Computed properties of Ta3GeS4O (P-6m2)

This crystal was derived from V3GeS4O (P-6m2; itself a randomly generated crystal) by replacing V by Ta.

VASP relaxed the cell in PBE, with PBE PAW potentials (O, S, Ge_d, Ta_pv), a 520 eV cutoff, Gaussian smearing of 0.1 eV. A copy was also relaxed with the machine-learned potential PET-OMat-S.

Computing times, on virtual CPUs of a shared server
Method | k-points | One run
PBE (VASP) | 5×5×9 | 2.6 min on 1 CPU
SCAN (VASP) | 5×5×9 | 3.9 min on 2 CPUs
PET-OMat-S | n/a | under 1 s on 1 CPU
One run is the wall time to compute the 9-atom cell from scratch, at fixed geometry with those k-points, plus any analysis of its bands, orbitals and charges, which differs between methods.

A machine-learned potential finds that this structure, once disturbed, distorts and gains at least 335 meV per atom. The density of states is a broadened average over interpolated bands, and can be 20% or more from the value at the Fermi level itself. The formation energy's elemental references include the S8 molecule.

data_Ta3GeS4O
_symmetry_space_group_name_H-M 'P-6m2'
_symmetry_Int_Tables_number 187
_cell_length_a 7.403
_cell_length_b 7.403
_cell_length_c 3.675
_cell_angle_alpha 90
_cell_angle_beta 90
_cell_angle_gamma 120
loop_
_atom_site_label
_atom_site_fract_x
_atom_site_fract_y
_atom_site_fract_z
O1 0.6667 0.3333 0.5
S1 0.2953 0.1476 0
S2 0.3333 0.6667 0.5
Ta1 0.1211 0.2421 0.5
Ge1 0.6667 0.3333 0

Formation energy (eV/atom): PBE gives −0.394
Volume per atom (Å³): PBE gives 19.38, PET-OMat-S gives 19.18
Density of states at E_F (states/eV per atom): PBE gives 0.37

It has no band gap in PBE, and the states at the Fermi level are mainly Ta d.

At 0 K, PET-OMat-S finds almost no stiffness against one strain.